Relaxed structures: Pnnm PtGe2(010) on P21/c HfO2(11-1)

5 cells of PtGe2(010) on 2 of HfO2(11-1), with [10-1] along [101]; the film is strained by +3.7% and −0.6% in the plane and −1.1% along its normal. The learned potential PET-MAD placed the film on the substrate, for up to three pairs of terminations. DFT then relaxed up to 6 Å on each side of the interface, with the rest of the substrate held and the rest of the film rigid, and the same atoms of each slab alone.

The interface (40 Ge, 48 Hf, 96 O and 20 Pt atoms), relaxed in r2SCAN+rVV10:
204
Lattice="6.7011 0 0 -0.268 13.0119 0 0 0 44.8" pbc="T T F"
O 4.355 2.137 7.218
O 0.871 8.643 7.218
O 1.393 1.304 7.665
O 4.61 7.81 7.665
O 6.086 4.485 7.764
O 2.601 10.991 7.764
Hf 6.097 2.254 8.114
Hf 2.613 8.76 8.114
O 5.948 0.157 8.168
O 2.463 6.662 8.168
O 3.078 4.288 8.327
O 6.294 10.794 8.327
Hf 4.458 5.872 8.388
Hf 0.974 12.378 8.388
Hf 2.988 2.244 8.649
Hf 6.205 8.75 8.649
Hf 1.156 5.16 8.674
Hf 4.373 11.666 8.674
O 3.2 0.106 9.172
O 6.416 6.612 9.172
O 1.008 3.191 9.377
O 4.224 9.697 9.377
O 4.912 2.403 9.709
O 1.428 8.909 9.709
O 4.22 6.134 10.349
O 0.735 12.64 10.349
O 1.455 5.437 10.732
O 4.672 11.943 10.732
O 2.738 2.02 10.949
O 5.955 8.526 10.949
Hf 6.169 6.36 11.273
Hf 2.684 12.866 11.273
O 5.993 4.32 11.428
O 2.509 10.826 11.428
Hf 1.229 3.392 11.512
Hf 4.445 9.898 11.512
Hf 4.686 2.76 11.702
Hf 1.202 9.266 11.702
O 6.627 1.845 11.815
O 3.143 8.351 11.815
Hf 2.943 6.339 11.979
Hf 6.16 12.845 11.979
O 3.189 4.167 12.277
O 6.406 10.673 12.277
O 4.451 0.744 12.486
O 0.967 7.249 12.486
O 4.879 6.458 12.857
O 1.394 12.964 12.857
O 1.018 3.814 13.526
O 4.235 10.32 13.526
O 4.93 3.023 13.896
O 1.446 9.529 13.896
O 2.709 6.116 14.105
O 5.926 12.622 14.105
Hf 2.956 3.932 14.415
Hf 6.173 10.438 14.415
O 2.761 1.908 14.555
O 5.977 8.414 14.555
Hf 4.698 1.02 14.675
Hf 1.214 7.525 14.675
Hf 1.467 0.35 14.846
Hf 4.683 6.856 14.846
O -0.08 5.967 14.966
O 3.136 12.473 14.966
Hf 6.426 3.943 15.106
Hf 2.941 10.449 15.106
O -0.029 1.759 15.416
O 3.188 8.265 15.416
O 4.452 4.853 15.624
O 0.967 11.358 15.624
O 1.662 4.062 15.995
O 4.879 10.568 15.995
O 4.503 1.417 16.664
O 1.018 7.923 16.664
O 1.714 0.626 17.035
O 4.93 7.132 17.035
O 6.194 3.72 17.243
O 2.709 10.225 17.243
Hf 6.441 1.535 17.553
Hf 2.956 8.041 17.553
O 2.761 6.017 17.694
O 5.977 12.523 17.694
Hf 4.698 5.129 17.813
Hf 1.214 11.635 17.813
Hf 1.467 4.459 17.985
Hf 4.683 10.965 17.985
O 3.404 3.57 18.104
O -0.08 10.076 18.104
Hf 3.209 1.546 18.244
Hf 6.426 8.052 18.244
O -0.029 5.868 18.554
O 3.188 12.374 18.554
O 1.235 2.456 18.763
O 4.452 8.962 18.763
O 5.147 1.665 19.133
O 1.662 8.171 19.133
O 4.503 5.526 19.802
O 1.018 12.032 19.802
O 1.705 4.745 20.183
O 4.922 11.232 20.176
O 2.974 1.325 20.383
O 6.194 7.824 20.385
Hf 6.431 5.649 20.704
Hf 2.948 12.155 20.697
O 6.234 3.636 20.853
O 2.754 10.136 20.87
Hf 1.473 2.733 20.965
Hf 4.691 9.231 20.962
Hf 4.948 2.062 21.12
Hf 1.466 8.564 21.123
O 0.179 1.175 21.206
O 3.388 7.671 21.197
Hf 3.204 5.658 21.389
Hf 6.418 12.168 21.373
O 3.455 3.469 21.691
O -0.035 9.965 21.696
O 4.722 0.053 21.897
O 1.23 6.558 21.943
O 5.134 5.874 22.305
O 1.641 12.356 22.273
O 1.273 3.095 22.959
O 4.501 9.525 22.971
O 5.21 2.286 23.281
O 1.705 8.787 23.285
O 2.971 5.384 23.508
O 6.189 11.887 23.475
Hf 3.271 3.206 23.83
Hf 6.485 9.73 23.832
Hf 5.014 0.293 24.063
O 3.078 1.184 24.066
Hf 1.529 6.794 24.091
O 3.411 11.752 24.249
O 0.2 5.24 24.309
Hf 4.922 6.11 24.299
O 6.299 7.709 24.261
Hf 1.449 12.632 24.26
Hf 0.007 3.187 24.549
Hf 3.213 9.731 24.532
O 0.18 1.029 24.8
O 3.377 7.559 24.837
O 4.766 4.129 24.926
O 1.284 10.647 24.932
O 1.965 3.262 25.413
O 5.158 10.064 25.379
Ge 4.235 0.198 26.909
Ge 1.029 5.697 26.981
Ge 5.191 10.621 27.136
Ge 2.208 2.807 27.2
Ge 6.522 7.991 27.259
Pt 1.93 0.45 27.733
Pt -0.043 3.599 27.838
Pt 2.865 10.985 27.79
Pt 5.281 5.972 27.872
Pt 4.152 8.488 27.896
Ge 6.1 1.175 28.419
Ge 4.236 3.716 28.363
Ge 2.921 6.338 28.48
Ge 1.739 8.924 28.502
Ge 0.381 11.529 28.474
Ge 2.6 1.045 30.046
Ge 1.087 3.722 30.073
Ge 6.405 6.274 30.096
Ge 3.671 11.537 30.087
Ge 5.042 8.92 30.152
Pt 3.472 3.259 30.72
Pt 5.068 0.703 30.794
Pt 2.145 5.907 30.813
Pt 0.755 8.48 30.783
Pt 6.091 11.091 30.756
Ge 0.729 0.247 31.531
Ge 5.937 2.898 31.538
Ge 1.809 10.664 31.549
Ge 4.548 5.42 31.554
Ge 3.183 8.058 31.574
Ge 4.004 0.247 33.071
Ge 2.61 2.85 33.071
Ge 1.216 5.452 33.071
Ge 6.524 8.055 33.071
Ge 5.13 10.657 33.071
Pt 1.593 0.678 33.858
Pt 0.199 3.28 33.858
Pt 5.506 5.883 33.858
Pt 4.112 8.485 33.858
Pt 2.719 11.087 33.858
Ge 5.852 1.083 34.566
Ge 4.458 3.685 34.566
Ge 3.064 6.287 34.566
Ge 1.671 8.89 34.566
Ge 0.277 11.492 34.566
Ge 2.545 1.11 36.178
Ge 1.151 3.712 36.178
Ge 6.458 6.315 36.178
Ge 5.065 8.917 36.178
Ge 3.671 11.52 36.178
Pt 4.973 0.698 36.837
Pt 3.579 3.301 36.837
Pt 2.186 5.903 36.837
Pt 0.792 8.505 36.837
Pt 6.099 11.108 36.837
Ge 0.624 0.273 37.574
Ge 5.932 2.876 37.574
Ge 4.538 5.478 37.574
Ge 3.144 8.081 37.574
Ge 1.75 10.683 37.574

The strained slab of Pnnm PtGe2(010) alone (40 Ge and 20 Pt atoms), relaxed in r2SCAN+rVV10:
60
Lattice="6.7011 0 0 -0.268 13.0119 0 0 0 24" pbc="T T F"
Ge 2.586 2.771 6.662
Ge 4.884 10.78 6.741
Ge 3.913 0.238 6.848
Ge 1.37 5.297 7.195
Ge 6.146 7.94 7.257
Pt 1.575 0.671 7.643
Pt 0.307 3.101 7.66
Pt 5.717 5.582 7.687
Pt 3.858 8.762 7.67
Pt 2.524 11.199 7.654
Ge 5.801 1.035 8.245
Ge 4.44 3.567 8.207
Ge 1.493 8.961 8.227
Ge 0.095 11.524 8.212
Ge 3.341 6.371 8.252
Ge 2.494 1.065 9.88
Ge 1.157 3.646 9.896
Ge 6.434 6.268 9.935
Ge 4.938 8.91 9.886
Ge 3.56 11.497 9.864
Pt 2.163 5.851 10.528
Pt 4.922 0.642 10.578
Pt 3.576 3.21 10.584
Pt 0.653 8.507 10.554
Pt 5.98 11.096 10.573
Ge 0.641 0.228 11.346
Ge 5.971 2.825 11.341
Ge 3.104 8.042 11.348
Ge 1.725 10.65 11.346
Ge 4.556 5.411 11.35
Ge 3.963 0.222 12.867
Ge 2.569 2.824 12.867
Ge 1.175 5.426 12.867
Ge 6.483 8.029 12.867
Ge 5.089 10.631 12.867
Pt 1.552 0.652 13.654
Pt 0.158 3.254 13.654
Pt 5.466 5.857 13.654
Pt 4.072 8.459 13.654
Pt 2.678 11.061 13.654
Ge 5.811 1.057 14.362
Ge 4.418 3.659 14.362
Ge 3.024 6.262 14.362
Ge 1.63 8.864 14.362
Ge 0.236 11.466 14.362
Ge 2.504 1.084 15.974
Ge 1.111 3.686 15.974
Ge 6.418 6.289 15.974
Ge 5.024 8.891 15.974
Ge 3.63 11.494 15.974
Pt 4.933 0.672 16.633
Pt 3.539 3.275 16.633
Pt 2.145 5.877 16.633
Pt 0.751 8.479 16.633
Pt 6.059 11.082 16.633
Ge 0.584 0.247 17.37
Ge 5.891 2.85 17.37
Ge 4.497 5.452 17.37
Ge 3.103 8.055 17.37
Ge 1.71 10.657 17.37
